Relaxed structures from a DFT study of these cases:
- the reaction Al* + F* + Hhfac(g) → Al(hfac)* + HF(g) at a top Al atom (originally bonded to 4 F and 2 O) on amorphous AlOF
- the reaction Al(hfac)* + 2 F* → Al vacancy + AlF2(hfac)(g) at a top Al atom (originally bonded to 4 F and 2 O) on amorphous AlOF
- the reaction Al* + 3 F* → Al vacancy + AlF3(g) at a top Al atom (originally bonded to 4 F and 2 O) on amorphous AlOF
- the reaction Al* + 3 F* + Hhfac(g) → Al vacancy + AlF2(hfac)(g) + HF(g) at a top Al atom (originally bonded to 4 F and 2 O) on amorphous AlOF
- the vacancy left by removing a top Al atom (originally bonded to 4 F and 2 O) and 3 F on amorphous AlOF
- a top Al atom (originally bonded to 4 F and 2 O) carrying 1 hfac (the surface has 1 F fewer) on amorphous AlOF

They can include metastable forms and reference structures, such as a clean host or a free molecule. Learned potentials proposed many of the starting structures, and made any amorphous part.

A slab (Al36C5F41HO38), relaxed in r2SCAN+rVV10 with the first 50 atoms held:
121
Lattice="11.8 0 0 0 11.8 0 0 0 30" pbc="T T F"
F 10.697 7.894 6
F 9.956 0.698 6.312
F 0.081 10.541 6.388
F 7.578 2.884 6.626
F 10.168 3.12 6.922
Al 11.182 9.065 7.038
F 0.736 4.896 7.112
F 4.406 11.67 7.09
F 0.494 1.266 7.216
F 5.581 4.692 7.21
Al 8.903 1.732 7.39
Al 10.992 11.716 7.613
F 3.149 5.864 7.743
O 7.801 0.434 7.751
O 10.007 10.14 7.834
Al 11.315 3.894 7.93
F 7.989 8.231 7.868
F 2.638 10.022 7.952
Al 6.657 3.512 8.078
O 0.449 8.503 8.326
O 5.63 2.116 8.474
Al 1.987 4.706 8.517
Al 3.735 11.307 8.586
O 10.121 1.186 8.706
Al 4.669 5.369 8.722
Al 6.506 0.613 8.793
F 8.25 3.054 8.789
O 0.904 3.211 8.783
F 10.396 4.955 8.819
Al 1.187 1.349 8.881
O 0.516 11.398 8.9
O 2.969 1.115 9.017
O 3.532 3.892 8.958
O 5.281 7.063 9.12
Al 8.951 9.459 9.069
Al 6.886 7.761 9.151
Al 1.305 9.852 9.228
F 1.041 6.029 9.378
O 5.343 11.234 9.398
Al 4.187 2.355 9.492
O 6.14 4.533 9.494
Al 11.675 7.544 9.806
O 9.956 8.141 9.762
O 7.263 9.385 9.835
O 7.86 6.577 10.014
F 2.766 10.49 10.148
Al 9.255 0.782 10.188
F 3.42 5.972 10.242
F 9.342 10.8 10.253
O 7.462 0.971 10.381
F 0.773 1.43 10.612
O 0.777 8.873 10.706
Al 5.952 10.309 10.814
Al 6.966 5.281 10.903
Al 4.454 7.221 10.917
O 4.952 2.008 11.056
Al 9.287 7.039 11.059
O 5.033 8.871 11.14
O 11.006 6.395 11.231
Al 6.68 2.14 11.482
F 2.496 3.324 11.479
O 10.01 1.141 11.67
O 7.424 3.692 11.749
O 5.546 6.035 11.723
F 0.096 3.445 11.899
F 2.687 1.014 12.105
O 4.746 11.127 12.064
Al 1.201 2.09 12.167
O 3.263 7.773 12.24
F 7.212 10.517 12.178
O 8.108 6.012 12.285
Al 11.586 5.156 12.403
O 9.161 8.193 12.435
Al 0.758 9.272 12.404
Al 3.883 9.538 12.446
F 9.917 4.372 12.487
Al 4.49 1.041 12.59
O 1.55 5.382 12.751
Al 10.667 0.119 12.857
O 11.078 10.129 12.932
O 2.192 10.177 12.922
O 6.387 1.25 13.014
Al 2.872 4.12 13.049
O 0.495 0.764 13.206
Al 8.292 4.471 13.194
F 4.151 2.831 13.311
F 0.751 7.785 13.262
Al 9.4 9.604 13.44
Al 5.451 5.931 13.479
Al 2.428 6.788 13.456
Al 7.356 11.707 13.509
Al 8.113 7.265 13.636
F 1.73 2.932 13.746
O 3.802 5.457 13.724
O 9.086 11.38 13.658
Al 1.913 11.631 13.915
F 6.556 4.654 13.964
F 4.789 9.295 13.99
O 6.357 7.305 14.064
F 3.569 0.458 14.167
O 11.314 5.29 14.281
O 8.676 3.144 14.367
F 8.746 5.887 14.567
O 8.204 8.865 14.552
F 6.547 10.818 14.736
Al 6.361 8.941 14.89
F 2.596 7.486 14.958
C 9.444 2.927 15.346
C 11.287 4.7 15.384
F 1.356 11.259 15.422
F 7.889 1.152 15.707
C 10.561 3.587 15.835
F 1.734 5.019 15.974
F 9.979 0.768 16.183
C 9.022 1.704 16.195
C 0.486 5.305 16.4
F 0.336 6.621 16.447
F 5.996 8.814 16.484
H 10.901 3.208 16.79
F 8.785 2.046 17.457
F 0.358 4.815 17.635
